Relaxed structures from a DFT study of AlH(CH3) adsorbed on Al-terminated θ-CuAl2(001) precovered with 2.2 hfac per nm²

They can include metastable forms and reference structures, such as a clean host or a free molecule. Learned potentials proposed many of the starting structures, and made any amorphous part.

A slab (Al81C21Cu30F24H8O8), relaxed in rev-vdW-DF2 with the first 60 atoms held:
172
Lattice="13.5152 0 0 0 13.5152 0 0 0 25" pbc="T T F"
Al 2.275 0.068 6
Al 5.474 0.428 6
Al 13.447 2.275 6
Al 3.131 2.635 6
Al 7.681 2.771 6
Al 10.88 3.131 6
Al 5.338 4.978 6
Al 8.537 5.338 6
Al 13.087 5.474 6
Al 2.771 5.834 6
Al 10.744 7.681 6
Al 0.428 8.041 6
Al 4.978 8.177 6
Al 8.177 8.537 6
Al 2.635 10.384 6
Al 5.834 10.744 6
Al 10.384 10.88 6
Al 0.068 11.24 6
Al 8.041 13.087 6
Al 11.24 13.447 6
Cu 0 0 7.218
Cu 9.461 1.352 7.218
Cu 5.406 2.703 7.218
Cu 1.352 4.055 7.218
Cu 10.812 5.406 7.218
Cu 6.758 6.758 7.218
Cu 2.703 8.109 7.218
Cu 12.164 9.461 7.218
Cu 8.109 10.812 7.218
Cu 4.055 12.164 7.218
Al 3.987 0.924 8.435
Al 7.186 1.284 8.435
Al 11.736 1.419 8.435
Al 1.419 1.779 8.435
Al 9.393 3.627 8.435
Al 12.591 3.987 8.435
Al 3.627 4.122 8.435
Al 6.826 4.482 8.435
Al 1.284 6.33 8.435
Al 4.482 6.69 8.435
Al 9.033 6.826 8.435
Al 12.232 7.186 8.435
Al 6.69 9.033 8.435
Al 9.889 9.393 8.435
Al 0.924 9.529 8.435
Al 4.122 9.889 8.435
Al 12.096 11.736 8.435
Al 1.779 12.096 8.435
Al 6.33 12.232 8.435
Al 9.529 12.591 8.435
Cu 0 0 9.653
Cu 9.461 1.352 9.653
Cu 5.406 2.703 9.653
Cu 1.352 4.055 9.653
Cu 10.812 5.406 9.653
Cu 6.758 6.758 9.653
Cu 2.703 8.109 9.653
Cu 12.164 9.461 9.653
Cu 8.109 10.812 9.653
Cu 4.055 12.164 9.653
Al 5.549 0.41 10.708
Al 0.149 11.235 10.718
Al 3.138 2.598 10.837
Al 10.938 3.133 10.769
Al 5.326 4.997 10.833
Al 8.502 5.321 10.833
Al 13.113 5.496 10.812
Al 2.77 5.853 10.818
Al 10.775 7.707 10.815
Al 0.447 8.041 10.818
Al 8.229 8.542 10.761
Al 5.829 10.716 10.834
Al 2.276 0.047 10.901
Al 0.003 2.297 10.862
Al 7.669 2.765 10.907
Al 4.971 8.173 10.896
Al 2.691 10.382 10.864
Al 10.398 10.865 10.932
Al 8.104 13.088 10.857
Al 11.244 13.409 10.854
Cu 5.418 2.724 12.098
Cu 1.425 4.053 12.11
Cu 10.765 5.464 12.093
Cu 6.787 6.798 12.134
Cu 2.708 8.113 12.146
Cu 12.21 9.466 12.119
Cu 0.043 0.1 12.183
Cu 9.454 1.372 12.156
Cu 8.172 10.858 12.16
Cu 4.062 12.142 12.155
Al 4.099 0.942 13.044
Al 11.768 1.629 12.97
Al 9.351 3.721 13.031
Al 9.136 7.093 13.003
Al 6.746 9.129 13.049
Al 0.983 9.751 13.022
Al 6.388 12.494 12.96
Al 3.708 4.319 13.098
Al 12.475 7.137 13.058
Al 12.264 11.752 13.073
Al 12.554 4.231 13.167
Al 6.464 4.678 13.33
Al 7.217 1.469 13.436
Al 1.513 6.201 13.412
Al 4.542 6.895 13.359
Al 10.037 9.511 13.431
Al 3.805 10.032 13.435
Al 1.8 12.288 13.394
Al 9.341 12.763 13.42
Al 1.143 2.084 13.5
O 2.68 1.25 14.245
O 7.917 4.027 14.266
O 5.34 9.355 14.292
O 10.861 12.028 14.309
O 5.175 4.459 14.701
O 2.68 9.869 14.878
O 8.326 12.857 14.925
C 2.286 0.053 15.03
H 1.618 5.485 15.026
C 5.089 8.082 15.034
C 7.647 2.792 15.069
F 10.026 2.898 15.144
C 10.492 10.788 15.056
F 7.472 8.29 15.22
O 0.664 2.586 15.321
F 12.868 10.644 15.313
F 4.658 13.409 15.259
Al 0.216 4.463 15.454
C 5.403 3.68 15.798
C 2.879 8.954 15.85
C 1.148 0.317 15.938
C 8.888 2.697 15.942
C 6.334 7.831 15.881
C 3.935 8.131 15.947
C 9.323 10.946 15.95
C 8.398 11.916 15.882
C 6.486 2.907 15.976
C 11.662 10.463 15.969
C 3.467 13.276 15.956
C 0.498 1.474 16.126
F 6.541 6.524 16.139
F 0.633 8.309 16.141
F 3.103 3.453 16.327
F 6.132 11.367 16.285
F 11.599 9.185 16.393
F 3.416 12.042 16.473
F 9.036 1.527 16.562
H 0.886 12.997 16.592
C 4.326 3.809 16.84
H 3.951 7.409 16.763
C 1.722 8.828 16.801
H 9.247 10.211 16.752
H 6.539 2.305 16.886
F 11.903 2.268 16.863
F 8.96 3.674 16.878
C 7.243 11.931 16.854
F 3.579 0.627 16.99
H 13.046 6.244 17.09
F 6.343 8.474 17.068
F 11.751 11.25 17.067
C 13.195 5.159 17.198
F 6.895 13.193 17.212
C 13.028 1.616 17.26
F 4.187 5.099 17.255
F 1.333 10.024 17.303
H 12.261 4.716 17.568
F 12.654 0.423 17.761
F 1.976 8.006 17.839
F 4.548 3.054 17.926
H 0.463 4.999 17.955
F 7.499 11.238 17.982
F 0.049 2.336 18.281

A slab (Al81C21Cu30F24H8O8), relaxed in rev-vdW-DF2 with the first 60 atoms held:
172
Lattice="13.5152 0 0 0 13.5152 0 0 0 25" pbc="T T F"
Al 2.275 0.068 6
Al 5.474 0.428 6
Al 13.447 2.275 6
Al 3.131 2.635 6
Al 7.681 2.771 6
Al 10.88 3.131 6
Al 5.338 4.978 6
Al 8.537 5.338 6
Al 13.087 5.474 6
Al 2.771 5.834 6
Al 10.744 7.681 6
Al 0.428 8.041 6
Al 4.978 8.177 6
Al 8.177 8.537 6
Al 2.635 10.384 6
Al 5.834 10.744 6
Al 10.384 10.88 6
Al 0.068 11.24 6
Al 8.041 13.087 6
Al 11.24 13.447 6
Cu 0 0 7.218
Cu 9.461 1.352 7.218
Cu 5.406 2.703 7.218
Cu 1.352 4.055 7.218
Cu 10.812 5.406 7.218
Cu 6.758 6.758 7.218
Cu 2.703 8.109 7.218
Cu 12.164 9.461 7.218
Cu 8.109 10.812 7.218
Cu 4.055 12.164 7.218
Al 3.987 0.924 8.435
Al 7.186 1.284 8.435
Al 11.736 1.419 8.435
Al 1.419 1.779 8.435
Al 9.393 3.627 8.435
Al 12.591 3.987 8.435
Al 3.627 4.122 8.435
Al 6.826 4.482 8.435
Al 1.284 6.33 8.435
Al 4.482 6.69 8.435
Al 9.033 6.826 8.435
Al 12.232 7.186 8.435
Al 6.69 9.033 8.435
Al 9.889 9.393 8.435
Al 0.924 9.529 8.435
Al 4.122 9.889 8.435
Al 12.096 11.736 8.435
Al 1.779 12.096 8.435
Al 6.33 12.232 8.435
Al 9.529 12.591 8.435
Cu 0 0 9.653
Cu 9.461 1.352 9.653
Cu 5.406 2.703 9.653
Cu 1.352 4.055 9.653
Cu 10.812 5.406 9.653
Cu 6.758 6.758 9.653
Cu 2.703 8.109 9.653
Cu 12.164 9.461 9.653
Cu 8.109 10.812 9.653
Cu 4.055 12.164 9.653
Al 13.136 5.563 10.724
Al 0.116 11.245 10.73
Al 2.264 0.09 10.813
Al 5.453 0.443 10.801
Al 10.91 3.119 10.842
Al 5.322 4.995 10.758
Al 8.535 5.298 10.838
Al 2.796 5.837 10.794
Al 10.79 7.711 10.81
Al 8.247 8.534 10.758
Al 5.811 10.703 10.826
Al 8.031 13.089 10.839
Al 0.008 2.311 10.86
Al 3.159 2.594 10.88
Al 7.677 2.752 10.915
Al 0.479 8.096 10.884
Al 4.988 8.151 10.922
Al 2.659 10.398 10.861
Al 10.407 10.855 10.938
Al 11.185 13.413 10.856
Cu 13.386 0.116 12.095
Cu 9.417 1.349 12.137
Cu 1.479 4.029 12.089
Cu 10.773 5.449 12.077
Cu 6.828 6.788 12.129
Cu 2.761 8.081 12.113
Cu 8.174 10.833 12.148
Cu 5.407 2.713 12.16
Cu 12.266 9.491 12.151
Cu 4.031 12.196 12.171
Al 3.743 4.335 13.031
Al 12.682 4.286 13.004
Al 6.861 4.535 13.048
Al 9.165 7.073 13.011
Al 12.371 7.149 13.046
Al 6.737 9.105 13.024
Al 6.418 12.389 13.028
Al 11.739 1.656 13.131
Al 1.092 9.829 13.133
Al 1.436 6.291 13.217
Al 12.354 11.726 13.164
Al 9.715 3.632 13.282
Al 3.884 10.019 13.316
Al 1.738 12.593 13.262
Al 9.379 12.737 13.344
Al 4.637 6.768 13.4
Al 10.066 9.487 13.421
Al 4.565 0.756 13.481
Al 7.204 1.485 13.47
Al 0.911 2.202 13.708
O 1.918 0.738 14.331
O 8.195 3.929 14.318
O 5.328 9.339 14.29
O 10.847 12.01 14.291
O 10.762 2.723 14.594
O 2.534 9.74 14.629
O 8.27 12.803 14.806
H 1.559 5.87 14.888
C 5.037 8.078 15.023
C 10.469 10.781 15.044
C 3.175 0.899 15.075
C 7.777 2.727 15.104
Al 0.184 4.875 15.288
F 7.417 8.1 15.313
O 1.135 3.214 15.422
F 12.829 10.708 15.356
F 5.759 3.954 15.503
F 3.146 12.061 15.592
C 10.167 2.097 15.661
C 2.739 8.887 15.678
F 12.062 0.688 15.83
C 8.329 11.873 15.782
C 3.236 2.124 15.893
C 8.85 2.09 15.895
C 6.218 7.834 15.948
C 3.835 8.139 15.868
C 9.27 10.926 15.894
F 0.48 8.321 15.982
C 11.614 10.503 15.997
C 2.307 3.058 16.128
C 6.771 3.25 16.11
F 6.006 11.591 16.073
C 3.156 13.309 16.146
F 6.258 6.553 16.366
F 11.573 9.235 16.448
H 4.1 2.154 16.548
H 12.026 6.334 16.524
C 11.152 1.414 16.57
C 1.586 8.814 16.634
H 3.844 7.487 16.743
H 9.182 10.201 16.705
C 7.165 11.926 16.729
H 8.504 1.527 16.762
F 6.203 2.234 16.801
C 12.69 5.514 16.838
F 2.036 13.374 16.912
F 7.313 4.093 17.021
F 2.428 5.281 17.035
F 4.217 13.381 16.967
F 6.225 8.615 17.054
F 1.247 10.029 17.122
F 11.659 11.313 17.078
F 6.984 13.178 17.222
F 11.894 2.297 17.287
C 2.469 3.947 17.343
H 12.065 4.711 17.254
F 10.564 0.573 17.434
H 13.344 5.893 17.636
F 1.818 8.001 17.683
F 7.29 11.091 17.776
F 3.63 3.739 17.989
F 1.457 3.726 18.217

A slab (Al81C21Cu30F24H8O8), relaxed in rev-vdW-DF2 with the first 60 atoms held:
172
Lattice="13.5152 0 0 0 13.5152 0 0 0 25" pbc="T T F"
Al 2.275 0.068 6
Al 5.474 0.428 6
Al 13.447 2.275 6
Al 3.131 2.635 6
Al 7.681 2.771 6
Al 10.88 3.131 6
Al 5.338 4.978 6
Al 8.537 5.338 6
Al 13.087 5.474 6
Al 2.771 5.834 6
Al 10.744 7.681 6
Al 0.428 8.041 6
Al 4.978 8.177 6
Al 8.177 8.537 6
Al 2.635 10.384 6
Al 5.834 10.744 6
Al 10.384 10.88 6
Al 0.068 11.24 6
Al 8.041 13.087 6
Al 11.24 13.447 6
Cu 0 0 7.218
Cu 9.461 1.352 7.218
Cu 5.406 2.703 7.218
Cu 1.352 4.055 7.218
Cu 10.812 5.406 7.218
Cu 6.758 6.758 7.218
Cu 2.703 8.109 7.218
Cu 12.164 9.461 7.218
Cu 8.109 10.812 7.218
Cu 4.055 12.164 7.218
Al 3.987 0.924 8.435
Al 7.186 1.284 8.435
Al 11.736 1.419 8.435
Al 1.419 1.779 8.435
Al 9.393 3.627 8.435
Al 12.591 3.987 8.435
Al 3.627 4.122 8.435
Al 6.826 4.482 8.435
Al 1.284 6.33 8.435
Al 4.482 6.69 8.435
Al 9.033 6.826 8.435
Al 12.232 7.186 8.435
Al 6.69 9.033 8.435
Al 9.889 9.393 8.435
Al 0.924 9.529 8.435
Al 4.122 9.889 8.435
Al 12.096 11.736 8.435
Al 1.779 12.096 8.435
Al 6.33 12.232 8.435
Al 9.529 12.591 8.435
Cu 0 0 9.653
Cu 9.461 1.352 9.653
Cu 5.406 2.703 9.653
Cu 1.352 4.055 9.653
Cu 10.812 5.406 9.653
Cu 6.758 6.758 9.653
Cu 2.703 8.109 9.653
Cu 12.164 9.461 9.653
Cu 8.109 10.812 9.653
Cu 4.055 12.164 9.653
Al 5.534 0.434 10.738
Al 10.961 3.139 10.738
Al 2.837 5.815 10.709
Al 0.099 11.239 10.748
Al 3.134 2.621 10.822
Al 8.531 5.295 10.822
Al 8.245 8.521 10.757
Al 2.632 10.397 10.846
Al 5.806 10.719 10.843
Al 8.101 13.114 10.841
Al 11.272 13.453 10.79
Al 2.299 0.085 10.857
Al 13.491 2.291 10.85
Al 7.694 2.768 10.928
Al 5.387 4.969 10.851
Al 13.108 5.462 10.907
Al 10.813 7.675 10.861
Al 0.434 8.002 10.876
Al 4.959 8.165 10.904
Al 10.4 10.881 10.898
Cu 0.061 0.054 12.058
Cu 9.54 1.433 12.101
Cu 1.387 4.03 12.139
Cu 10.871 5.471 12.141
Cu 2.701 8.132 12.088
Cu 4.074 12.205 12.133
Cu 5.48 2.72 12.153
Cu 6.722 6.75 12.159
Cu 12.213 9.453 12.167
Cu 8.099 10.829 12.176
Al 3.997 1.032 13.026
Al 3.701 4.346 12.983
Al 9.034 6.952 12.971
Al 6.636 9.068 13.049
Al 6.389 12.556 12.96
Al 11.84 1.605 13.101
Al 9.524 3.697 13.066
Al 1.525 6.292 13.119
Al 0.993 9.737 13.144
Al 9.953 12.74 13.051
Al 9.939 9.38 13.236
Al 12.489 11.694 13.221
Al 3.79 10.072 13.302
Al 1.818 12.313 13.313
Al 7.403 1.396 13.443
Al 1.079 1.928 13.401
Al 12.634 4.161 13.365
Al 6.585 4.632 13.428
Al 4.476 6.861 13.411
Al 12.097 7.346 13.408
O 2.58 1.249 14.286
O 8.114 3.939 14.303
O 0.081 6.572 14.284
O 5.193 9.395 14.296
O 2.425 9.846 14.621
Al 8.532 11.251 14.618
O 13.327 1.597 14.761
H 9.779 10.044 14.829
O 5.5 4.608 14.898
C 13.161 5.353 15.037
O 11.204 7.615 14.956
C 2.334 13.481 15.009
C 7.81 2.694 15.069
C 4.865 8.151 15.067
F 4.708 0.206 15.237
F 10.194 2.614 15.285
F 2.016 5.174 15.299
F 7.239 8.216 15.294
C 2.592 9.042 15.717
C 0.049 0.708 15.765
C 5.651 3.705 15.885
C 11.992 5.578 15.918
C 11.162 6.635 15.872
C 3.664 8.264 15.925
C 3.574 13.213 15.859
C 1.166 13.491 15.902
C 9.002 2.462 15.98
C 6.643 2.806 15.97
C 0.804 5.001 15.958
C 6.057 7.989 15.999
F 11.333 0.015 16.103
F 0.255 8.958 16.102
F 3.799 11.893 16.052
F 8.855 6.247 16.214
F 3.414 3.089 16.338
H 6.54 11.399 16.257
C 7.629 11.517 16.341
F 0.74 3.727 16.381
F 8.977 1.219 16.499
F 6.136 6.776 16.551
C 12.424 0.558 16.735
H 11.838 4.821 16.689
C 1.464 9.182 16.704
H 7.841 12.532 16.706
H 1.214 12.801 16.744
H 6.625 2.094 16.797
C 9.99 6.731 16.819
H 3.673 7.647 16.827
C 4.52 3.681 16.884
F 9.094 3.331 17.01
F 6.074 8.894 17.008
F 3.557 0.27 17.08
F 0.899 5.784 17.055
H 8.002 10.79 17.077
F 12.027 1.751 17.242
F 9.727 8.011 17.168
F 1.402 10.454 17.195
F 4.144 4.927 17.262
F 1.573 8.35 17.748
F 12.721 13.262 17.769
F 10.165 6.016 17.948
F 4.825 2.987 18

A slab (Al81C21Cu30F24H8O8), relaxed in rev-vdW-DF2 with the first 60 atoms held:
172
Lattice="13.5152 0 0 0 13.5152 0 0 0 25" pbc="T T F"
Al 2.275 0.068 6
Al 5.474 0.428 6
Al 13.447 2.275 6
Al 3.131 2.635 6
Al 7.681 2.771 6
Al 10.88 3.131 6
Al 5.338 4.978 6
Al 8.537 5.338 6
Al 13.087 5.474 6
Al 2.771 5.834 6
Al 10.744 7.681 6
Al 0.428 8.041 6
Al 4.978 8.177 6
Al 8.177 8.537 6
Al 2.635 10.384 6
Al 5.834 10.744 6
Al 10.384 10.88 6
Al 0.068 11.24 6
Al 8.041 13.087 6
Al 11.24 13.447 6
Cu 0 0 7.218
Cu 9.461 1.352 7.218
Cu 5.406 2.703 7.218
Cu 1.352 4.055 7.218
Cu 10.812 5.406 7.218
Cu 6.758 6.758 7.218
Cu 2.703 8.109 7.218
Cu 12.164 9.461 7.218
Cu 8.109 10.812 7.218
Cu 4.055 12.164 7.218
Al 3.987 0.924 8.435
Al 7.186 1.284 8.435
Al 11.736 1.419 8.435
Al 1.419 1.779 8.435
Al 9.393 3.627 8.435
Al 12.591 3.987 8.435
Al 3.627 4.122 8.435
Al 6.826 4.482 8.435
Al 1.284 6.33 8.435
Al 4.482 6.69 8.435
Al 9.033 6.826 8.435
Al 12.232 7.186 8.435
Al 6.69 9.033 8.435
Al 9.889 9.393 8.435
Al 0.924 9.529 8.435
Al 4.122 9.889 8.435
Al 12.096 11.736 8.435
Al 1.779 12.096 8.435
Al 6.33 12.232 8.435
Al 9.529 12.591 8.435
Cu 0 0 9.653
Cu 9.461 1.352 9.653
Cu 5.406 2.703 9.653
Cu 1.352 4.055 9.653
Cu 10.812 5.406 9.653
Cu 6.758 6.758 9.653
Cu 2.703 8.109 9.653
Cu 12.164 9.461 9.653
Cu 8.109 10.812 9.653
Cu 4.055 12.164 9.653
Al 5.549 0.41 10.708
Al 0.15 11.235 10.718
Al 3.138 2.598 10.837
Al 10.939 3.133 10.769
Al 5.325 4.997 10.833
Al 8.503 5.322 10.834
Al 13.113 5.495 10.814
Al 2.77 5.853 10.818
Al 10.775 7.707 10.815
Al 0.447 8.04 10.817
Al 8.23 8.542 10.761
Al 5.829 10.716 10.833
Al 2.276 0.048 10.901
Al 0.003 2.297 10.861
Al 7.67 2.765 10.906
Al 4.971 8.173 10.897
Al 2.691 10.382 10.864
Al 10.398 10.866 10.932
Al 8.105 13.088 10.857
Al 11.244 13.41 10.855
Cu 5.419 2.724 12.097
Cu 1.425 4.053 12.111
Cu 10.766 5.464 12.094
Cu 6.788 6.799 12.134
Cu 2.709 8.113 12.146
Cu 12.21 9.467 12.119
Cu 0.044 0.101 12.183
Cu 9.456 1.373 12.157
Cu 8.173 10.859 12.16
Cu 4.064 12.142 12.155
Al 4.102 0.941 13.044
Al 11.771 1.633 12.97
Al 9.351 3.722 13.031
Al 9.137 7.093 13.003
Al 6.747 9.13 13.049
Al 0.983 9.75 13.023
Al 6.389 12.494 12.959
Al 3.709 4.32 13.097
Al 12.474 7.14 13.059
Al 12.265 11.752 13.073
Al 12.557 4.236 13.174
Al 6.463 4.678 13.329
Al 7.218 1.469 13.435
Al 1.512 6.202 13.412
Al 4.543 6.896 13.359
Al 10.036 9.511 13.43
Al 3.806 10.032 13.433
Al 1.802 12.288 13.393
Al 9.342 12.763 13.421
Al 1.146 2.083 13.5
O 2.683 1.249 14.246
O 7.916 4.028 14.264
O 5.34 9.357 14.292
O 10.862 12.028 14.309
O 5.175 4.457 14.7
O 2.679 9.87 14.876
O 8.328 12.859 14.926
C 2.289 0.052 15.03
H 1.623 5.485 15.021
C 5.089 8.084 15.035
C 7.648 2.793 15.068
F 10.026 2.909 15.141
C 10.493 10.788 15.056
F 7.472 8.291 15.222
O 0.667 2.584 15.32
F 12.869 10.644 15.312
F 4.661 13.406 15.259
Al 0.225 4.462 15.459
C 5.403 3.678 15.797
C 2.878 8.955 15.848
C 1.15 0.314 15.937
C 8.889 2.701 15.941
C 6.333 7.834 15.883
C 3.934 8.133 15.947
C 8.4 11.918 15.883
C 6.486 2.906 15.975
C 11.663 10.459 15.967
C 9.325 10.948 15.95
C 3.469 13.274 15.956
C 0.498 1.471 16.124
F 6.539 6.527 16.143
F 0.632 8.307 16.136
F 3.103 3.447 16.327
F 6.135 11.369 16.288
F 11.6 9.177 16.383
F 3.418 12.041 16.475
F 9.044 1.53 16.557
H 0.885 12.993 16.588
C 4.325 3.806 16.838
H 3.95 7.411 16.763
C 1.719 8.829 16.798
H 9.249 10.213 16.753
H 6.539 2.304 16.884
F 11.904 2.275 16.852
F 8.959 3.676 16.879
C 7.246 11.934 16.856
F 3.582 0.627 16.99
H 13.097 6.236 17.122
F 6.342 8.478 17.069
F 11.751 11.238 17.069
C 13.226 5.147 17.214
F 6.898 13.196 17.212
C 13.02 1.608 17.252
F 4.184 5.097 17.25
F 1.329 10.025 17.298
H 12.285 4.717 17.583
F 12.63 0.412 17.734
F 1.974 8.009 17.837
F 4.55 3.055 17.927
H 0.494 4.963 17.965
F 7.503 11.242 17.984
F 0.037 2.31 18.286

A slab (Al81C21Cu30F24H8O8), relaxed in rev-vdW-DF2 with the first 60 atoms held:
172
Lattice="13.5152 0 0 0 13.5152 0 0 0 25" pbc="T T F"
Al 2.275 0.068 6
Al 5.474 0.428 6
Al 13.447 2.275 6
Al 3.131 2.635 6
Al 7.681 2.771 6
Al 10.88 3.131 6
Al 5.338 4.978 6
Al 8.537 5.338 6
Al 13.087 5.474 6
Al 2.771 5.834 6
Al 10.744 7.681 6
Al 0.428 8.041 6
Al 4.978 8.177 6
Al 8.177 8.537 6
Al 2.635 10.384 6
Al 5.834 10.744 6
Al 10.384 10.88 6
Al 0.068 11.24 6
Al 8.041 13.087 6
Al 11.24 13.447 6
Cu 0 0 7.218
Cu 9.461 1.352 7.218
Cu 5.406 2.703 7.218
Cu 1.352 4.055 7.218
Cu 10.812 5.406 7.218
Cu 6.758 6.758 7.218
Cu 2.703 8.109 7.218
Cu 12.164 9.461 7.218
Cu 8.109 10.812 7.218
Cu 4.055 12.164 7.218
Al 3.987 0.924 8.435
Al 7.186 1.284 8.435
Al 11.736 1.419 8.435
Al 1.419 1.779 8.435
Al 9.393 3.627 8.435
Al 12.591 3.987 8.435
Al 3.627 4.122 8.435
Al 6.826 4.482 8.435
Al 1.284 6.33 8.435
Al 4.482 6.69 8.435
Al 9.033 6.826 8.435
Al 12.232 7.186 8.435
Al 6.69 9.033 8.435
Al 9.889 9.393 8.435
Al 0.924 9.529 8.435
Al 4.122 9.889 8.435
Al 12.096 11.736 8.435
Al 1.779 12.096 8.435
Al 6.33 12.232 8.435
Al 9.529 12.591 8.435
Cu 0 0 9.653
Cu 9.461 1.352 9.653
Cu 5.406 2.703 9.653
Cu 1.352 4.055 9.653
Cu 10.812 5.406 9.653
Cu 6.758 6.758 9.653
Cu 2.703 8.109 9.653
Cu 12.164 9.461 9.653
Cu 8.109 10.812 9.653
Cu 4.055 12.164 9.653
Al 5.511 0.449 10.73
Al 10.963 3.122 10.713
Al 2.83 5.827 10.749
Al 8.027 13.126 10.722
Al 3.136 2.61 10.845
Al 10.722 7.709 10.845
Al 0.38 8.016 10.835
Al 8.15 8.559 10.809
Al 2.638 10.408 10.781
Al 2.284 0.067 10.913
Al 0.013 2.267 10.87
Al 7.702 2.776 10.915
Al 5.408 4.987 10.872
Al 8.543 5.321 10.86
Al 13.077 5.464 10.914
Al 4.977 8.178 10.929
Al 5.813 10.697 10.883
Al 10.392 10.888 10.882
Al 0.051 11.275 10.866
Al 11.263 13.423 10.853
Cu 9.52 1.389 12.103
Cu 10.821 5.461 12.108
Cu 2.663 8.127 12.11
Cu 8.098 10.883 12.069
Cu 4.108 12.223 12.085
Cu 0.08 0.024 12.188
Cu 5.486 2.767 12.158
Cu 1.348 4.066 12.16
Cu 6.778 6.757 12.162
Cu 12.146 9.541 12.172
Al 6.428 12.492 12.938
Al 11.835 1.67 12.986
Al 3.676 4.332 12.978
Al 1.004 9.767 13.011
Al 4.155 0.979 13.07
Al 9.611 3.637 13.116
Al 1.312 6.374 13.104
Al 9.101 7.037 13.146
Al 9.434 12.692 13.068
Al 4.455 6.845 13.306
Al 11.914 7.427 13.336
Al 7.103 8.978 13.336
Al 3.77 10.082 13.3
Al 7.317 1.409 13.397
Al 1.248 1.953 13.445
Al 12.626 4.175 13.431
Al 6.656 4.675 13.442
Al 9.824 9.651 13.364
Al 12.363 11.834 13.418
Al 1.992 12.25 13.471
O 2.785 1.238 14.319
O 8.168 3.893 14.291
O 13.338 6.718 14.276
O 10.697 12.071 14.314
O 10.6 7.226 14.678
O 0.221 2.011 14.936
H 4.612 7.383 14.925
O 13.256 11.281 14.895
C 7.774 2.657 15.033
O 5.734 4.848 14.982
C 10.28 10.829 15.041
C 2.455 0.005 15.1
C 13.029 5.489 15.07
F 1.892 5.564 15.233
Al 5.238 8.991 15.179
F 10.151 2.554 15.277
F 4.852 13.343 15.291
F 8.213 12.012 15.364
C 10.768 6.387 15.746
C 12.664 10.471 15.795
C 0.352 1.108 15.93
C 8.948 2.304 15.932
C 6.608 2.839 15.929
C 5.745 3.868 15.896
C 11.832 5.592 15.931
C 11.345 10.225 15.875
C 1.317 0.182 16.023
C 0.719 5.37 15.99
F 1.086 9.117 15.969
C 9.151 11.215 15.989
C 3.658 13.214 15.985
F 8.427 6.304 16.108
F 11.631 0.473 16.323
F 8.926 1.004 16.275
F 3.44 3.494 16.253
F 8.5 10.118 16.435
F 3.605 11.952 16.458
F 0.817 4.192 16.599
H 10.995 9.524 16.632
H 6.491 2.08 16.705
C 9.635 6.478 16.734
C 0.14 9.796 16.707
H 11.836 4.944 16.811
H 1.269 12.985 16.846
C 12.713 1.086 16.899
C 4.587 3.941 16.862
F 0.77 6.33 16.938
F 3.79 0.524 17.047
F 9.025 3.02 17.072
C 5.336 9.248 17.121
F 9.554 11.911 17.074
F 12.307 2.331 17.252
F 4.345 5.211 17.26
F 9.582 7.711 17.308
H 5.734 10.242 17.371
F 13.086 8.911 17.544
F 0.833 10.691 17.457
H 5.995 8.488 17.567
H 4.337 9.15 17.572
F 9.726 5.575 17.721
F 12.99 0.406 18.03
F 4.767 3.184 17.962
